Relaxed structures from a DFT study of these cases:
- dimethylbis(methylcyclopentadienyl)hafnium adsorbed on amorphous Al2O3 with 7.2 OH per nm²
- the reaction O-H* + Hf(MeCp)2Me2 → O-Hf(MeCp)2Me* + CH4 (Hf(MeCp)2Me2 = dimethylbis(methylcyclopentadienyl)hafnium) on amorphous Al2O3 with 7.2 OH per nm²
- the reaction O-H* + Hf(MeCp)2Me2 → O-Hf(MeCp)Me2* + MeCpH (Hf(MeCp)2Me2 = dimethylbis(methylcyclopentadienyl)hafnium) on amorphous Al2O3 with 7.2 OH per nm²
- the reaction Hf(MeCp)2Me2 → Hf(MeCp)2Me* + Me* (Hf(MeCp)2Me2 = dimethylbis(methylcyclopentadienyl)hafnium) on amorphous Al2O3 with 7.2 OH per nm²

They can include metastable forms and reference structures, such as a clean host or a free molecule. Learned potentials proposed many of the starting structures, and made any amorphous part.

A slab (Al72C14H48HfO122), relaxed in r2SCAN+rVV10 with the first 104 atoms held:
257
Lattice="14.9465 0 0 -0.4733 14.8365 0 0 0 35" pbc="T T F"
H 10.179 3.767 6
H 2.469 11.185 6
H 1.038 0.044 6.198
H 8.275 7.462 6.198
H 3.041 3.541 6.731
H 10.277 10.959 6.731
O 0.355 0.411 6.761
O 10.582 3.503 6.828
O 7.592 7.829 6.761
O 2.872 10.921 6.828
H 12.92 3.476 7.071
H 5.21 10.894 7.071
O 3.419 3.941 7.52
O 10.655 11.36 7.52
H 5.532 0.909 7.611
H 12.769 8.327 7.611
O 12.959 4.206 7.703
H 6.51 6.627 7.696
O 5.249 11.624 7.703
H 13.746 14.045 7.696
O 0.908 3.279 7.923
O 9.609 5.759 7.856
O 8.144 10.697 7.923
O 1.899 13.177 7.856
O 2.869 1.349 8.008
O 5.553 1.782 8.013
O 10.106 8.767 8.008
O 12.79 9.2 8.013
O 9.796 0.95 8.106
Al 0.861 1.464 8.097
Al 9.611 2.621 8.104
O 7.967 3.343 8.13
Al 11.228 4.802 8.081
O 2.086 8.368 8.106
Al 8.097 8.882 8.097
Al 1.901 10.039 8.104
O 0.257 10.761 8.13
Al 3.518 12.22 8.081
O 6.422 5.827 8.281
O 13.659 13.245 8.281
Al 8.092 5.105 8.485
Al 0.382 12.523 8.485
Al 4.02 2.601 8.626
O 11.853 6.381 8.639
Al 11.257 10.019 8.626
O 4.143 13.8 8.639
O 14.058 1.818 8.656
O 6.348 9.236 8.656
Al 2.06 4.405 8.78
Al 10.14 7.227 8.85
Al 9.296 11.824 8.78
Al 2.43 14.646 8.85
Al 14.329 3.702 8.858
Al 6.62 11.12 8.858
O 3.364 5.818 9.201
O 10.6 13.236 9.201
Al 6.812 2.434 9.336
O 10.482 3.667 9.326
Al 14.048 9.853 9.336
O 2.772 11.086 9.326
Al 10.332 0.011 9.432
O 1.192 0.202 9.424
Al 2.622 7.429 9.432
O 8.428 7.62 9.424
O 5.396 3.583 9.509
O 0.506 5.039 9.528
Al 5.085 5.312 9.5
O 12.633 11.001 9.509
O 7.743 12.458 9.528
Al 12.322 12.73 9.5
O 2.82 3.28 9.972
O 10.057 10.698 9.972
Al 12.64 7.015 10.114
Al 4.93 14.433 10.114
O 6.635 0.832 10.174
Al 13.199 1.684 10.16
O 8.344 5.219 10.245
O 13.872 8.251 10.174
Al 5.489 9.102 10.16
O 0.634 12.638 10.245
O 11.574 0.961 10.329
O 3.864 8.38 10.329
O 13.266 3.426 10.36
O 5.556 10.844 10.36
O 3.74 0.205 10.503
O 10.977 7.623 10.503
O 8.234 2.634 10.619
O 0.524 10.052 10.619
Al 7.493 6.852 10.739
O 1.411 7.275 10.674
Al -0.216 14.27 10.739
O 8.648 14.694 10.674
Al 9.451 3.925 10.782
Al 1.741 11.344 10.782
O 5.783 6.028 10.955
O 13.02 13.446 10.955
O 13.334 5.786 11.122
O 5.624 13.205 11.122
Al 0.322 5.853 11.183
Al 7.559 13.271 11.183
O 14.385 0.993 11.252
O 6.675 8.411 11.252
Al 7.978 1.094 11.604
Al 0.268 8.512 11.604
Al 2.656 3.524 11.647
Al 12.509 4.338 11.698
Al 9.867 10.915 11.682
Al 4.821 11.744 11.715
O 3.018 11.89 11.945
Al 11.027 0.942 12.038
O 10.699 4.416 11.978
Al 2.891 0.365 12.1
Al 10.098 7.825 12.06
Al 3.363 8.345 12.087
O 1.108 4.349 12.194
O 8.605 6.812 12.209
O 8.369 11.867 12.183
O 0.841 14.351 12.26
O 9.553 9.411 12.403
O 3.993 4.325 12.503
O 9.536 1.692 12.594
O 2.829 2.068 12.582
O 0.139 6.924 12.614
O 1.859 9.125 12.563
O 11.213 11.69 12.621
Al 12.427 13.136 12.636
O 7.388 14.355 12.617
O 6.592 1.678 12.735
O 12.349 2 12.709
Al 5.181 5.742 12.689
O 4.695 9.452 12.677
O 13.889 9.138 12.812
Al 13.972 1.24 12.881
Al 6.309 8.651 12.905
O 10.925 14.299 12.896
O 3.718 6.912 13.058
O 11.337 7.391 13.201
O 3.62 14.518 13.204
O 13.889 12.2 13.253
O 6.619 4.728 13.359
O 12.675 4.48 13.511
O 6.236 7.05 13.532
O 5.032 11.962 13.538
O 13.384 14.505 13.534
Al 5.41 0.727 13.749
Al 7.808 6.237 13.71
Al 6.618 3.059 13.836
Al 10.801 4.721 13.84
Al 12.623 8.325 13.841
Al 13.933 10.576 13.832
Al 7.976 11.248 13.827
Al 3.197 12.382 13.797
Al 0.663 3.844 13.877
Al 0.015 13.711 13.875
O 14.47 2.485 14.001
Al 3.674 3.424 14.047
O 6.862 9.896 13.981
Al 9.457 1.987 14.339
O 9.081 5.074 14.344
Al 0.306 6.915 14.319
Al 1.796 9.512 14.301
Al 7.59 14.237 14.305
Al 4.841 10.21 14.429
Al 11.04 11.225 14.371
O 1.462 12.662 14.358
O 5.035 2.396 14.499
Al 12.569 2.726 14.514
O 3.1 10.647 14.511
O 10.799 3.062 14.609
O 12.343 10.022 14.577
H 8.656 4.212 14.699
H 1.081 11.755 14.682
Al 10.795 14.391 14.674
O 8.028 2.805 14.836
O 2.051 3.157 14.79
O 0.075 5.222 14.781
O 0.408 10.402 14.807
O 9.402 10.619 14.755
O 7.389 12.581 14.822
O 1.418 0.145 14.887
O 9.573 0.243 14.888
O 3.978 5.076 14.909
Al 3.482 6.978 14.917
O 13.586 7.238 14.917
O 8.577 7.428 14.913
O 1.766 7.773 14.871
O 5.943 14.622 14.88
Al 13.146 5.442 15.045
O 11.29 12.797 15.132
O 4.562 8.509 15.16
O 12.289 0.965 15.313
O 11.366 5.716 15.272
Al 5.515 12.818 15.265
O 3.731 13.183 15.427
Al 8.831 9.084 15.516
H 13.124 0.599 15.646
Al 1.568 1.689 15.685
Al 9.911 6.563 15.828
H 13.223 12.879 15.827
O 14.086 13.318 15.754
Al 2.203 13.998 15.816
O 13.098 3.799 15.943
H 4.005 5.036 15.882
O 5.418 11.091 15.933
H 4.753 8.461 16.106
O 10.365 8.336 16.215
H 6.237 10.706 16.309
O 3.04 0.92 16.441
H 13.897 3.429 16.372
H -0.236 13.12 16.496
O 3.54 6.682 16.686
O 0.325 2.202 16.789
O 7.733 9.637 16.757
H 10.95 8.665 16.897
H 6.274 14.017 16.921
H 5.795 1.392 17.021
H 3.619 1.22 17.147
H 8.963 13.746 17.144
H 2.865 7.075 17.238
O 1.363 13.269 17.18
H 7.753 3.227 17.264
O 9.289 5.91 17.294
H 7.502 9.007 17.443
H 1.696 12.42 17.476
H 9.367 1.559 17.616
H 0.218 1.751 17.627
H 9.652 5.082 17.608
H 6.872 12.461 17.619
C 6.207 13.31 17.758
H 5.176 12.987 17.907
C 5.793 1.46 18.103
C 9.027 14.226 18.109
C 7.481 3.414 18.304
H 6.953 4.371 18.33
C 9.451 0.781 18.359
H 8.708 11.523 18.753
H 3.823 14.752 18.752
C 6.614 2.332 18.853
H 8.39 3.545 18.893
C 5.005 0.69 19.009
C 9.15 13.543 19.341
Hf 6.883 14.765 19.346
H 10.332 11.771 19.382
C 9.285 12.066 19.503
C 9.543 0.966 19.764
C 6.369 2.059 20.224
C 5.355 1.075 20.318
H 9.547 1.913 20.283
C 9.174 14.524 20.362
H 8.967 11.738 20.493
H 6.845 2.56 21.055
H 5.362 13.181 21.099
C 6.407 13.506 21.137
H 4.947 0.668 21.229
H 7.029 12.608 21.182
H 9.242 14.321 21.42
H 6.538 14.033 22.089

A slab (Al72C14H48HfO122), relaxed in r2SCAN+rVV10 with the first 104 atoms held:
257
Lattice="14.9465 0 0 -0.4733 14.8365 0 0 0 35" pbc="T T F"
H 10.179 3.767 6
H 2.469 11.185 6
H 1.038 0.044 6.198
H 8.275 7.462 6.198
H 3.041 3.541 6.731
H 10.277 10.959 6.731
O 0.355 0.411 6.761
O 10.582 3.503 6.828
O 7.592 7.829 6.761
O 2.872 10.921 6.828
H 12.92 3.476 7.071
H 5.21 10.894 7.071
O 3.419 3.941 7.52
O 10.655 11.36 7.52
H 5.532 0.909 7.611
H 12.769 8.327 7.611
O 12.959 4.206 7.703
H 6.51 6.627 7.696
O 5.249 11.624 7.703
H 13.746 14.045 7.696
O 0.908 3.279 7.923
O 9.609 5.759 7.856
O 8.144 10.697 7.923
O 1.899 13.177 7.856
O 2.869 1.349 8.008
O 5.553 1.782 8.013
O 10.106 8.767 8.008
O 12.79 9.2 8.013
O 9.796 0.95 8.106
Al 0.861 1.464 8.097
Al 9.611 2.621 8.104
O 7.967 3.343 8.13
Al 11.228 4.802 8.081
O 2.086 8.368 8.106
Al 8.097 8.882 8.097
Al 1.901 10.039 8.104
O 0.257 10.761 8.13
Al 3.518 12.22 8.081
O 6.422 5.827 8.281
O 13.659 13.245 8.281
Al 8.092 5.105 8.485
Al 0.382 12.523 8.485
Al 4.02 2.601 8.626
O 11.853 6.381 8.639
Al 11.257 10.019 8.626
O 4.143 13.8 8.639
O 14.058 1.818 8.656
O 6.348 9.236 8.656
Al 2.06 4.405 8.78
Al 10.14 7.227 8.85
Al 9.296 11.824 8.78
Al 2.43 14.646 8.85
Al 14.329 3.702 8.858
Al 6.62 11.12 8.858
O 3.364 5.818 9.201
O 10.6 13.236 9.201
Al 6.812 2.434 9.336
O 10.482 3.667 9.326
Al 14.048 9.853 9.336
O 2.772 11.086 9.326
Al 10.332 0.011 9.432
O 1.192 0.202 9.424
Al 2.622 7.429 9.432
O 8.428 7.62 9.424
O 5.396 3.583 9.509
O 0.506 5.039 9.528
Al 5.085 5.312 9.5
O 12.633 11.001 9.509
O 7.743 12.458 9.528
Al 12.322 12.73 9.5
O 2.82 3.28 9.972
O 10.057 10.698 9.972
Al 12.64 7.015 10.114
Al 4.93 14.433 10.114
O 6.635 0.832 10.174
Al 13.199 1.684 10.16
O 8.344 5.219 10.245
O 13.872 8.251 10.174
Al 5.489 9.102 10.16
O 0.634 12.638 10.245
O 11.574 0.961 10.329
O 3.864 8.38 10.329
O 13.266 3.426 10.36
O 5.556 10.844 10.36
O 3.74 0.205 10.503
O 10.977 7.623 10.503
O 8.234 2.634 10.619
O 0.524 10.052 10.619
Al 7.493 6.852 10.739
O 1.411 7.275 10.674
Al -0.216 14.27 10.739
O 8.648 14.694 10.674
Al 9.451 3.925 10.782
Al 1.741 11.344 10.782
O 5.783 6.028 10.955
O 13.02 13.446 10.955
O 13.334 5.786 11.122
O 5.624 13.205 11.122
Al 0.322 5.853 11.183
Al 7.559 13.271 11.183
O 14.385 0.993 11.252
O 6.675 8.411 11.252
Al 7.978 1.094 11.604
Al 0.268 8.512 11.604
Al 2.657 3.546 11.645
Al 9.899 10.97 11.644
Al 12.514 4.329 11.7
Al 4.801 11.746 11.704
O 10.71 4.467 11.95
O 2.995 11.886 11.955
Al 2.932 0.408 12.084
Al 11.056 0.92 12.083
Al 10.176 7.829 12.086
Al 3.34 8.343 12.085
O 1.123 4.379 12.191
O 8.619 6.936 12.212
O 8.362 11.795 12.191
O 0.906 14.343 12.208
O 3.995 4.34 12.502
O 11.238 11.761 12.507
O 9.557 1.705 12.561
O 2.795 2.089 12.569
O 0.144 6.922 12.621
O 1.841 9.127 12.565
O 10.058 9.514 12.575
O 7.384 14.339 12.62
O 12.368 2.043 12.672
Al 5.179 5.756 12.698
O 4.653 9.471 12.664
Al 12.425 13.174 12.69
O 6.634 1.692 12.751
O 13.871 9.114 12.77
Al 13.967 1.246 12.899
Al 6.244 8.664 12.898
O 3.72 6.927 13.069
O 10.963 14.341 13.065
O 11.373 7.183 13.186
O 3.662 14.601 13.175
O 6.655 4.776 13.307
O 13.882 12.193 13.324
O 12.706 4.537 13.512
O 6.232 7.074 13.535
O 4.993 11.958 13.516
O 13.471 14.493 13.537
Al 7.818 6.297 13.71
Al 0.113 13.717 13.713
Al 5.418 0.786 13.763
Al 6.649 3.114 13.798
Al 10.85 4.885 13.804
Al 12.657 8.206 13.783
Al 13.884 10.533 13.829
Al 3.13 12.301 13.811
Al 0.69 3.848 13.871
Al 7.917 11.27 13.872
O 14.495 2.514 13.966
O 6.782 9.929 13.969
Al 3.688 3.467 14.065
Al 10.913 10.863 14.056
Al 9.494 2.062 14.3
O 9.119 5.178 14.333
Al 0.342 6.885 14.326
Al 1.776 9.484 14.308
Al 7.572 14.302 14.325
O 1.4 12.595 14.358
O 5.067 2.454 14.47
Al 12.557 2.794 14.463
O 10.799 3.191 14.53
O 12.299 9.874 14.501
Al 4.846 10.22 14.467
O 3.089 10.605 14.534
H 8.708 4.275 14.644
H 0.979 11.678 14.664
O 8.077 2.928 14.773
O 2.072 3.144 14.79
O 0.112 5.208 14.806
O 0.371 10.361 14.794
O 9.293 10.553 14.781
O 7.345 12.629 14.81
O 1.349 0.069 14.906
O 9.493 0.341 14.869
O 4.049 5.107 14.9
Al 3.503 6.984 14.95
O 13.625 7.22 14.918
O 8.56 7.463 14.94
O 1.786 7.764 14.872
O 11.206 12.512 14.918
Al 10.732 14.406 14.934
O 5.909 14.644 14.906
Al 13.173 5.437 15.097
Al 5.453 12.865 15.102
O 12.296 1.1 15.187
O 4.604 8.524 15.183
O 3.678 13.185 15.349
O 11.397 5.757 15.352
Al 8.766 9.07 15.644
Al 1.541 1.657 15.654
O 13.116 3.791 15.945
H 4.223 5.017 15.857
Al 9.88 6.537 15.86
O 5.402 11.221 15.946
H 11.238 12.479 15.892
Al 2.152 13.949 15.866
H 12.489 1.031 16.132
H 4.995 8.386 16.055
H 13.924 3.402 16.344
O 10.288 8.326 16.332
O 3.032 0.893 16.397
H 6.204 10.837 16.357
H 7.488 1.691 16.632
H 7.062 4.217 16.675
O 3.541 6.658 16.69
O 10.789 14.134 16.705
O 0.352 2.216 16.79
O 7.574 9.613 16.784
H 4.893 2.642 16.855
H 10.911 8.64 16.987
H 3.425 1.12 17.241
H 9.753 3.026 17.195
H 10.024 14.37 17.231
O 9.176 5.867 17.276
H 3.085 7.231 17.304
O 1.464 13.325 17.308
C 6.284 4.283 17.422
C 5.139 3.442 17.538
H 0.157 1.671 17.554
H 7.489 9.166 17.628
H 1.554 12.405 17.55
C 7.6 1.364 17.654
H 9.57 5.114 17.715
H 10.747 1.727 17.842
H 5.717 0.231 18.041
C 9.932 2.417 18.085
C 6.662 0.612 18.405
C 8.701 1.669 18.489
H 2.278 3.704 18.51
C 6.253 5.197 18.496
C 4.404 3.84 18.681
H 7.007 5.942 18.689
H 10.289 3.065 18.888
H 3.037 2.207 19.06
C 3.086 3.298 19.126
C 5.112 4.912 19.275
Hf 6.664 2.884 19.413
C 7.19 0.432 19.705
C 8.436 1.091 19.759
H 8.83 4.734 19.897
H 2.885 3.558 20.165
H 4.823 5.415 20.186
C 8.164 4.13 20.521
H 6.238 14.747 20.518
H 9.078 1.161 20.624
H 4.659 1.579 21.025
H 7.6 4.845 21.135
C 5.436 2.33 21.206
H 8.791 3.54 21.197
H 4.945 3.202 21.65
H 6.104 1.907 21.966

A slab (Al72C14H48HfO122), relaxed in r2SCAN+rVV10 with the first 104 atoms held:
257
Lattice="14.9465 0 0 -0.4733 14.8365 0 0 0 35" pbc="T T F"
H 10.179 3.767 6
H 2.469 11.185 6
H 1.038 0.044 6.198
H 8.275 7.462 6.198
H 3.041 3.541 6.731
H 10.277 10.959 6.731
O 0.355 0.411 6.761
O 10.582 3.503 6.828
O 7.592 7.829 6.761
O 2.872 10.921 6.828
H 12.92 3.476 7.071
H 5.21 10.894 7.071
O 3.419 3.941 7.52
O 10.655 11.36 7.52
H 5.532 0.909 7.611
H 12.769 8.327 7.611
O 12.959 4.206 7.703
H 6.51 6.627 7.696
O 5.249 11.624 7.703
H 13.746 14.045 7.696
O 0.908 3.279 7.923
O 9.609 5.759 7.856
O 8.144 10.697 7.923
O 1.899 13.177 7.856
O 2.869 1.349 8.008
O 5.553 1.782 8.013
O 10.106 8.767 8.008
O 12.79 9.2 8.013
O 9.796 0.95 8.106
Al 0.861 1.464 8.097
Al 9.611 2.621 8.104
O 7.967 3.343 8.13
Al 11.228 4.802 8.081
O 2.086 8.368 8.106
Al 8.097 8.882 8.097
Al 1.901 10.039 8.104
O 0.257 10.761 8.13
Al 3.518 12.22 8.081
O 6.422 5.827 8.281
O 13.659 13.245 8.281
Al 8.092 5.105 8.485
Al 0.382 12.523 8.485
Al 4.02 2.601 8.626
O 11.853 6.381 8.639
Al 11.257 10.019 8.626
O 4.143 13.8 8.639
O 14.058 1.818 8.656
O 6.348 9.236 8.656
Al 2.06 4.405 8.78
Al 10.14 7.227 8.85
Al 9.296 11.824 8.78
Al 2.43 14.646 8.85
Al 14.329 3.702 8.858
Al 6.62 11.12 8.858
O 3.364 5.818 9.201
O 10.6 13.236 9.201
Al 6.812 2.434 9.336
O 10.482 3.667 9.326
Al 14.048 9.853 9.336
O 2.772 11.086 9.326
Al 10.332 0.011 9.432
O 1.192 0.202 9.424
Al 2.622 7.429 9.432
O 8.428 7.62 9.424
O 5.396 3.583 9.509
O 0.506 5.039 9.528
Al 5.085 5.312 9.5
O 12.633 11.001 9.509
O 7.743 12.458 9.528
Al 12.322 12.73 9.5
O 2.82 3.28 9.972
O 10.057 10.698 9.972
Al 12.64 7.015 10.114
Al 4.93 14.433 10.114
O 6.635 0.832 10.174
Al 13.199 1.684 10.16
O 8.344 5.219 10.245
O 13.872 8.251 10.174
Al 5.489 9.102 10.16
O 0.634 12.638 10.245
O 11.574 0.961 10.329
O 3.864 8.38 10.329
O 13.266 3.426 10.36
O 5.556 10.844 10.36
O 3.74 0.205 10.503
O 10.977 7.623 10.503
O 8.234 2.634 10.619
O 0.524 10.052 10.619
Al 7.493 6.852 10.739
O 1.411 7.275 10.674
Al -0.216 14.27 10.739
O 8.648 14.694 10.674
Al 9.451 3.925 10.782
Al 1.741 11.344 10.782
O 5.783 6.028 10.955
O 13.02 13.446 10.955
O 13.334 5.786 11.122
O 5.624 13.205 11.122
Al 0.322 5.853 11.183
Al 7.559 13.271 11.183
O 14.385 0.993 11.252
O 6.675 8.411 11.252
Al 7.978 1.094 11.604
Al 0.268 8.512 11.604
Al 2.662 3.553 11.643
Al 9.896 10.977 11.64
Al 12.512 4.328 11.703
Al 4.804 11.745 11.703
O 10.707 4.46 11.955
O 2.999 11.882 11.952
Al 2.939 0.41 12.088
Al 11.045 0.924 12.078
Al 10.181 7.834 12.091
Al 3.343 8.341 12.084
O 1.126 4.374 12.195
O 8.623 6.938 12.21
O 8.363 11.797 12.194
O 0.908 14.354 12.212
O 4.004 4.339 12.503
O 11.237 11.766 12.501
O 9.547 1.704 12.568
O 2.82 2.097 12.574
O 0.146 6.921 12.621
O 1.843 9.12 12.569
O 10.061 9.528 12.583
O 7.378 14.338 12.614
O 12.357 2.042 12.661
Al 5.189 5.75 12.689
O 4.657 9.466 12.664
Al 12.426 13.172 12.688
O 6.637 1.691 12.773
O 13.878 9.116 12.773
Al 13.952 1.241 12.893
Al 6.249 8.658 12.899
O 3.731 6.924 13.064
O 10.958 14.341 13.056
O 11.385 7.205 13.182
O 3.665 14.603 13.181
O 6.647 4.768 13.322
O 13.881 12.192 13.329
O 12.699 4.528 13.513
O 6.239 7.067 13.534
O 4.997 11.953 13.515
O 13.469 14.489 13.533
Al 7.828 6.29 13.712
Al 0.115 13.717 13.717
Al 5.416 0.786 13.785
Al 6.646 3.109 13.833
Al 10.84 4.853 13.815
Al 12.668 8.208 13.791
Al 13.893 10.532 13.832
Al 3.134 12.294 13.808
Al 0.686 3.833 13.877
Al 7.923 11.263 13.875
O 14.478 2.512 13.952
Al 3.674 3.437 14.05
O 6.788 9.927 13.961
Al 10.912 10.845 14.03
Al 9.478 2.058 14.312
O 9.113 5.157 14.335
Al 0.344 6.874 14.326
Al 1.779 9.477 14.314
O 1.405 12.586 14.333
Al 7.563 14.296 14.315
O 5.061 2.453 14.498
Al 12.56 2.782 14.465
O 10.801 3.164 14.542
O 12.305 9.883 14.501
Al 4.85 10.215 14.461
O 3.092 10.6 14.533
H 8.689 4.254 14.659
H 0.988 11.679 14.656
O 8.074 2.927 14.803
O 2.063 3.117 14.791
O 0.112 5.199 14.804
O 0.374 10.353 14.801
O 9.305 10.555 14.796
O 7.35 12.624 14.806
O 1.333 0.045 14.939
O 9.489 0.328 14.858
O 3.967 5.086 14.909
Al 3.507 6.983 14.934
O 13.629 7.213 14.921
O 8.581 7.46 14.925
O 1.791 7.752 14.878
O 11.225 12.54 14.909
Al 10.738 14.415 14.915
O 5.911 14.634 14.918
Al 13.169 5.43 15.096
Al 5.455 12.855 15.107
O 12.306 1.074 15.179
O 4.603 8.52 15.172
O 11.393 5.747 15.341
O 3.68 13.169 15.349
Al 8.782 9.055 15.649
Al 1.549 1.64 15.674
O 13.123 3.781 15.942
H 4.011 5.036 15.882
Al 9.882 6.523 15.874
O 5.409 11.209 15.945
H 11.347 12.417 15.863
Al 2.152 13.925 15.875
H 12.749 0.939 16.033
H 4.918 8.404 16.077
H 13.939 3.399 16.337
O 3.045 0.863 16.384
O 10.286 8.302 16.361
H 6.212 10.828 16.357
O 3.603 6.681 16.692
H 13.197 14.136 16.689
O 10.555 14.181 16.734
O 0.362 2.212 16.794
O 7.585 9.599 16.783
H 9.606 14.132 16.896
H 10.889 8.633 17.031
H 10.712 10.84 17.041
H 13.258 11.8 17.02
H 3.583 1.133 17.128
H 14.878 1.52 17.313
O 9.18 5.858 17.289
H 3.024 7.147 17.293
O 1.45 13.208 17.269
H 9.335 4.948 17.539
H 7.408 9.051 17.55
H 1.717 12.327 17.528
H 13.186 0.741 17.64
H 8.732 12.283 17.631
C 12.987 14.514 17.699
C 11.331 11.072 17.897
C 12.643 11.591 17.884
H 11.595 2.316 18.045
H 8.32 13.924 18.138
H 9.898 1.851 18.178
H 13.936 14.448 18.245
C 8.897 13.026 18.423
C 10.795 2.094 18.754
Hf 11.195 13.469 18.803
H 8.841 10.408 19
C 10.903 10.938 19.249
C 13.027 11.821 19.225
H 10.593 3.015 19.309
H 8.392 12.651 19.319
H 13.971 12.234 19.543
C 11.156 0.98 19.684
C 9.651 10.274 19.716
H 9.818 9.2 19.842
H 13.369 1.143 19.865
C 12.456 0.646 20.148
C 11.963 11.396 20.056
H 9.187 0.088 20.179
C 10.256 0.091 20.313
H 9.324 10.669 20.68
C 11.886 14.387 21.026
H 11.955 11.415 21.136
C 10.516 14.03 21.121
H 12.711 13.906 21.529
H 10.099 13.232 21.717
